Relaxed surfaces of Ga2InAlO6 (Pna21)

Miller indices refer to the conventional cell with roughly a = 5.1 Å, b = 8.8 Å, c = 9.4 Å. A slab's termination, or an adsorbate's site, needn't be the most stable one. Unless it was free, the lattice is the bulk crystal's, which may come from another functional.

A (011) slab (8 Al, 16 Ga, 8 In and 48 O atoms), relaxed in r2SCAN with the first 32 atoms held:
80
Lattice="5.1971 0 0 0 12.93 0 0 0 26.8383" pbc="T T F"
O 4.076 3.881 11.134
O 3.72 10.346 11.134
O 5.042 1.021 11.512
In 0.717 2.931 11.531
O 2.754 7.486 11.512
In 1.882 9.396 11.531
Ga 3.352 0.732 12.108
Ga 4.444 7.197 12.108
O 1.757 4.783 12.18
O 0.841 11.248 12.18
O 2.497 2.256 12.74
O 0.102 8.721 12.74
Al 3.43 4.024 12.854
Al 4.365 10.489 12.854
O 4.356 5.738 13.234
O 3.44 12.203 13.234
O 5.103 3.37 13.604
O 2.693 9.835 13.604
Al 0.832 4.994 13.924
Al 1.767 11.459 13.924
O 1.121 0.226 14.234
O 1.478 6.691 14.234
O 2.504 4.183 14.501
O 0.094 10.648 14.501
Ga 1.828 1.945 14.552
Ga 0.771 8.41 14.552
In 3.316 6.204 15.141
In 4.48 12.669 15.141
O 3.518 1.59 15.256
O 4.278 8.055 15.256
O 5.095 4.934 15.694
O 2.701 11.399 15.694
O 1.742 3.863 7.142
O 0.856 10.328 7.142
O 1.688 0.652 7.623
O 0.91 7.117 7.623
Al 1.21 5.331 7.895
Al 1.388 11.796 7.895
Ga 1.091 2.405 8.021
Ga 1.507 8.87 8.021
O 4.766 4.963 8.428
O 3.03 11.428 8.428
O 4.474 2.267 8.532
O 3.322 8.732 8.532
In 3.558 0.477 8.81
In 4.238 6.942 8.81
Ga 3.534 3.807 9.343
O 2.436 5.573 9.252
Ga 4.261 10.272 9.343
O 0.163 12.038 9.252
O 1.891 2.847 9.681
O 0.708 9.312 9.681
O 2.495 0.237 10.596
O 0.103 6.702 10.596
Ga 1.771 6.069 10.906
Ga 0.828 12.534 10.906
Ga 4.358 3.125 15.835
Ga 3.438 9.59 15.835
O 0.833 2.34 16.028
O 1.766 8.805 16.028
O 2.544 6.15 17.124
O 0.054 12.615 17.124
Ga 0.881 5.423 17.281
Ga 1.718 11.888 17.281
O 3.437 3.221 17.456
O 4.359 9.686 17.456
In 1.627 2.157 17.926
In 0.971 8.622 17.926
O 2.593 0.355 18.12
O 0.006 6.82 18.12
O 0.789 4.011 18.406
O 1.81 10.476 18.406
Ga 4.319 0.029 18.793
Ga 3.477 6.494 18.793
Al 4.374 3.514 18.936
Al 3.421 9.979 18.936
O 4.959 1.753 19.206
O 2.837 8.218 19.206
O 3.632 4.914 19.661
O 4.163 11.379 19.661

A (120) slab (16 Al, 32 Ga, 16 In and 96 O atoms), relaxed in r2SCAN with the first 70 atoms held:
160
Lattice="9.5794 0 0 0 13.5447 0 0 0 28.4773" pbc="T T F"
O 6.319 6.25 11.54
Al 2.903 6.409 11.485
O 4.226 11.091 11.473
O 1.853 2.115 11.564
O 6.643 9.161 11.793
In 2.823 9.591 11.909
O 8.681 0.128 12.047
Ga 0.051 4.619 12.047
O 1.888 4.78 11.992
Ga 5.583 4.63 12.061
O 4.226 0.321 12.205
Ga 0.051 7.712 12.398
Ga 5.583 7.727 12.406
O 4.136 3.391 12.501
O 8.925 3.006 12.644
O 1.888 7.686 12.566
O 6.677 12.255 12.579
Ga 0.793 12.214 12.739
Ga 4.84 12.229 12.747
O 9.015 6.075 12.94
Ga 0.793 1.766 13.084
Ga 4.84 1.778 13.098
O 3.891 6.269 13.098
O 6.677 1.617 13.153
In 7.613 10.351 13.236
O 1.853 10.78 13.352
O 1.529 0.147 13.605
O 6.643 4.281 13.581
O 9.015 8.85 13.672
Al 7.692 13.532 13.66
O 3.891 9.039 13.834
In 2.823 4.472 13.983
O 8.925 12.001 14.037
O 6.319 7.503 14.093
Al 7.692 2.908 14.218
Al 2.903 7.477 14.26
O 1.529 2.882 14.385
O 4.136 11.929 14.441
In 7.613 5.913 14.495
O 8.681 1.346 14.643
O 4.226 1.535 14.805
Al 2.903 10.398 14.817
O 1.853 6.104 14.896
O 6.319 10.238 14.872
O 6.643 13.15 15.125
In 2.823 0.034 15.241
O 1.888 8.768 15.324
O 8.681 4.116 15.38
Ga 0.051 8.607 15.379
Ga 5.583 8.618 15.393
O 4.226 4.31 15.537
Ga 0.051 11.7 15.73
Ga 5.583 11.716 15.739
O 4.136 7.379 15.834
O 6.677 2.699 15.911
O 1.888 11.674 15.898
O 8.925 6.994 15.976
Ga 0.793 2.657 16.071
Ga 4.84 2.673 16.079
O 9.015 10.063 16.273
Ga 0.793 5.755 16.417
Ga 4.84 5.766 16.43
O 3.891 10.257 16.43
O 6.677 5.605 16.486
In 7.613 0.794 16.568
O 1.853 1.224 16.684
O 1.529 4.135 16.937
O 6.643 8.27 16.913
Al 7.692 3.976 16.992
O 9.015 12.838 17.004
O 2.512 11.794 7.124
O 3.542 1.312 7.187
O 1.446 8.253 7.656
In 2.545 9.903 7.729
Al 2.958 13.321 7.729
O 4.369 4.075 7.972
O 4.319 7.094 7.988
O 6.343 2.01 8.125
Al 3.21 2.727 8.131
O 7.684 4.729 8.322
O 1.682 3.821 8.418
Ga 6.098 3.725 8.633
In 3.046 5.693 8.603
O 4.394 9.897 8.727
O 1.709 0.517 8.779
Ga 9.391 3.904 8.868
Ga 9.565 0.573 9.129
Ga 5.362 0.951 9.138
O 9.007 9.778 9.107
O 4.222 12.974 9.112
O 6.718 8.117 9.309
Ga 4.878 8.169 9.278
Ga 0.791 8.297 9.38
O 8.803 12.579 9.419
O 8.959 2.206 9.492
O 3.747 2.196 9.83
Ga 4.932 11.288 9.764
In 7.603 6.302 9.896
O 1.874 6.795 9.997
Ga 0.368 11.111 10.017
O 6.713 11.118 9.97
O 1.805 9.813 10.065
Al 7.576 9.46 10.191
O 9.189 4.965 10.339
O 6.56 0.346 10.396
O 6.334 3.595 10.611
O 3.825 5.033 10.575
In 2.733 0.402 10.724
O 8.962 7.884 10.699
Al 7.621 12.446 10.896
O 1.489 12.348 11.013
Al 2.993 3.474 11.076
O 4.151 7.946 11.079
In 7.604 1.994 11.175
O 8.799 11.018 11.533
O 4.009 12.911 16.944
In 2.815 8.39 17.302
O 8.941 2.439 17.399
Al 7.783 6.911 17.401
O 6.279 11.582 17.464
Al 2.831 11.484 17.581
O 4.172 2.501 17.778
In 7.523 9.983 17.753
O 8.614 5.352 17.903
O 1.544 6.789 17.867
O 4.399 5.42 18.139
O 1.77 10.039 18.081
Al 2.786 0.925 18.286
O 6.595 0.572 18.412
O 6.663 3.59 18.48
O 1.923 12.812 18.508
Ga 5.158 12.818 18.461
In 2.813 4.083 18.581
O 8.537 8.188 18.647
Ga 0.142 12.642 18.713
O 4.169 8.179 18.985
Ga 5.581 2.088 19.097
O 4.014 11.351 19.058
Ga 0.088 2.216 19.2
O 1.928 2.268 19.169
Ga 0.572 9.433 19.34
Ga 4.775 9.812 19.349
O 4.217 0.607 19.37
O 9.012 10.956 19.365
Ga 4.601 6.48 19.609
O 9.183 0.488 19.75
O 6.498 9.868 19.698
Ga 1.308 6.66 19.844
In 7.836 4.692 19.875
O 6.472 6.564 20.059
O 2.894 5.656 20.155
Al 7.999 7.658 20.346
O 1.553 8.375 20.353
O 9.109 3.291 20.489
O 9.158 6.31 20.505
In 7.335 0.482 20.748
Al 7.747 10.609 20.748
O 6.236 2.132 20.821
O 8.331 9.073 21.291
O 7.301 12.136 21.353

A (001) slab (8 Al, 16 Ga, 8 In and 48 O atoms), relaxed in r2SCAN with the first 40 atoms held:
80
Lattice="5.1971 0 0 0 8.6844 0 0 0 32.7566" pbc="T T F"
Ga 0.771 1.311 11.96
Ga 3.369 3.031 11.96
O 4.278 1.594 12.696
O 1.68 2.749 12.696
O 4.076 4.422 13.02
O 1.478 8.605 13.02
O 1.757 5.802 13.055
O 4.356 7.225 13.055
In 3.316 0.265 13.99
In 0.717 4.077 13.99
Al 3.43 5.791 14.069
Al 0.832 7.236 14.069
O 5.103 5.908 15.058
O 2.504 7.119 15.058
O 2.497 4.52 15.302
O 5.095 8.506 15.302
O 2.444 1.562 15.392
O 5.042 2.78 15.392
Ga 0.753 1.314 16.007
Ga 3.352 3.028 16.007
Ga 1.828 5.653 16.749
Ga 4.427 7.374 16.749
O 3.518 5.936 17.486
O 0.919 7.091 17.486
O 3.72 0.079 17.809
O 0.841 1.46 17.844
O 3.44 2.883 17.844
O 1.121 4.263 17.809
In 4.48 4.608 18.78
In 1.882 8.419 18.78
Al 4.365 1.449 18.859
Al 1.767 2.893 18.859
O 2.693 1.566 19.847
O 0.094 2.777 19.847
O 0.102 0.178 20.092
O 2.701 4.164 20.092
O 0.155 5.904 20.182
O 2.754 7.122 20.182
Ga 1.845 5.656 20.797
Ga 4.444 7.37 20.797
O 3.824 5.804 7.573
O 1.225 7.223 7.573
Ga 2.042 5.612 7.679
Ga 4.64 7.414 7.679
O 3.762 0.121 8.222
O 1.164 4.221 8.222
O 0.933 1.466 8.343
O 3.532 2.876 8.343
Al 4.5 1.557 9.205
Al 1.901 2.785 9.205
In 4.52 4.436 9.278
In 1.921 8.591 9.278
O 2.801 1.56 10.353
O 0.202 2.782 10.353
O 0.215 5.994 10.411
O 2.814 7.033 10.411
O 0.113 0.143 10.519
O 2.712 4.2 10.519
Ga 1.84 5.663 11.228
Ga 4.439 7.363 11.228
Ga 0.631 1.375 21.567
Ga 3.23 2.967 21.567
O 4.116 1.502 22.262
O 1.518 2.84 22.262
O 1.774 5.834 22.595
O 4.373 7.193 22.595
O 1.328 0.205 22.867
O 3.926 4.137 22.867
In 3.357 0.096 23.673
In 0.758 4.246 23.673
Al 3.298 5.802 23.844
Al 0.699 7.225 23.844
O 4.963 5.838 24.55
O 2.364 7.189 24.55
Ga 0.863 1.209 24.763
Ga 3.462 3.134 24.763
O 2.449 4.565 24.938
O 5.048 8.462 24.938
O 2.608 1.562 25.038
O 0.01 2.78 25.038

A (013) slab (16 Al, 32 Ga, 16 In and 96 O atoms), relaxed in r2SCAN with the first 70 atoms held:
160
Lattice="5.1971 0 0 0 27.7586 0 0 0 25.8189" pbc="T T F"
Ga 1.828 1.726 10.587
Ga 0.771 15.606 10.587
O 4.356 12.628 10.658
O 3.44 26.507 10.658
O 2.444 6.506 10.898
O 0.155 20.385 10.898
O 1.121 0.056 11.102
Al 3.43 10.932 11.116
O 1.478 13.935 11.102
Al 4.365 24.811 11.116
Ga 4.427 3.341 11.18
Ga 3.369 17.22 11.18
O 5.042 7.649 11.318
O 2.754 21.528 11.318
O 3.518 1.738 11.375
Ga 0.753 6.061 11.389
O 4.278 15.617 11.375
Ga 1.845 19.94 11.389
Al 0.832 12.287 11.614
Al 1.767 26.167 11.614
O 0.919 2.822 11.774
O 2.497 9.313 11.835
O 1.68 16.701 11.774
O 0.102 23.193 11.835
Ga 3.352 7.67 11.981
Ga 4.444 21.549 11.981
In 4.48 0.044 12.131
O 5.103 10.7 12.084
In 3.316 13.924 12.131
O 2.693 24.579 12.084
O 2.504 11.837 12.502
O 0.094 25.716 12.502
O 3.72 4.28 12.655
O 4.076 18.16 12.655
O 0.841 5.564 13.164
O 5.095 13.055 13.21
O 1.757 19.443 13.164
O 2.701 26.934 13.21
In 1.882 3.622 13.447
In 0.717 17.501 13.447
Ga 1.828 9.877 13.583
Ga 0.771 23.757 13.583
O 3.44 6.899 13.655
O 4.356 20.778 13.655
O 0.155 0.778 13.895
O 2.444 14.657 13.895
Al 4.365 5.203 14.113
O 1.121 8.207 14.099
Al 3.43 19.083 14.113
O 1.478 22.086 14.099
Ga 4.427 11.492 14.177
Ga 3.369 25.371 14.177
O 2.754 1.921 14.315
O 5.042 15.8 14.315
Ga 1.845 0.333 14.386
O 3.518 9.888 14.372
Ga 0.753 14.212 14.386
O 4.278 23.768 14.372
Al 1.767 6.559 14.611
Al 0.832 20.438 14.611
O 0.102 3.585 14.831
O 0.919 10.973 14.771
O 2.497 17.464 14.831
O 1.68 24.852 14.771
Ga 4.444 1.941 14.978
Ga 3.352 15.821 14.978
O 2.693 4.972 15.081
In 4.48 8.195 15.128
O 5.103 18.851 15.081
In 3.316 22.075 15.128
O 1.768 2.763 7.123
O 0.831 16.642 7.123
O 2.683 10.397 7.212
O 5.112 24.277 7.212
In 0.932 0.912 7.666
O 4.215 4.302 7.683
O 0.556 12.765 7.678
In 1.667 14.792 7.666
O 3.58 18.181 7.683
O 2.042 26.644 7.678
O 1.43 5.596 7.934
O 1.169 19.476 7.934
O 3.023 13.285 7.982
O 4.773 27.164 7.982
Ga 0.58 7.125 8.082
O 4.022 7.428 8.064
Ga 2.019 21.005 8.082
O 3.774 21.307 8.064
Al 3.291 2.822 8.225
Ga 1.97 11.725 8.182
Al 4.505 16.701 8.225
Ga 0.628 25.604 8.182
Al 0.706 3.895 8.303
Ga 3.219 9.111 8.327
Al 1.893 17.775 8.303
Ga 4.577 22.991 8.327
O 1.526 8.435 8.832
O 1.072 22.314 8.832
O 2.62 1.151 8.931
O 5.005 2.325 8.89
Ga 4.545 13.274 8.947
O 5.175 15.031 8.931
O 2.791 16.204 8.89
Ga 3.25 27.154 8.947
In 3.239 5.598 9.107
In 4.556 19.477 9.107
O 2.289 3.641 9.499
O 0.31 17.52 9.499
O 4.091 9.949 9.706
O 3.705 23.828 9.706
O 1.775 11.303 10.062
O 0.824 25.182 10.062
O 5.033 4.91 10.182
O 2.763 18.789 10.182
In 0.733 9.397 10.562
In 1.865 23.277 10.562
O 0.16 6.097 15.487
O 2.438 19.976 15.487
O 3.744 12.403 15.647
O 4.052 26.282 15.647
O 2.694 7.336 16.124
O 0.87 13.734 16.127
O 5.101 21.215 16.124
O 1.728 27.614 16.127
Ga 0.558 4.321 16.604
In 1.918 11.862 16.559
Ga 2.04 18.201 16.604
In 0.681 25.742 16.559
O 4.163 1.304 16.659
O 3.632 15.183 16.659
O 1.106 2.489 16.887
O 1.493 16.369 16.887
O 0.196 8.859 17.061
O 2.402 22.738 17.061
Al 4.461 13.511 17.282
Al 3.334 27.391 17.282
Al 0.763 0.821 17.444
Al 1.836 14.701 17.444
Ga 1.969 8.415 17.513
O 2.735 10.112 17.493
Ga 0.63 22.295 17.513
O 5.061 23.991 17.493
O 4.203 4.44 17.609
Ga 3.056 5.928 17.637
Ga 4.503 10.347 17.594
O 3.592 18.319 17.609
Ga 4.74 19.808 17.637
Ga 3.292 24.227 17.594
In 2.907 2.798 17.827
O 0.134 11.874 17.815
In 4.889 16.677 17.827
O 2.465 25.753 17.815
O 1.715 4.752 17.946
O 0.883 18.631 17.946
O 2.796 13.278 17.969
O 5 27.158 17.969
O 2.34 0.814 18.407
O 0.259 14.693 18.407
O 2.787 7.372 18.722
O 5.009 21.251 18.722
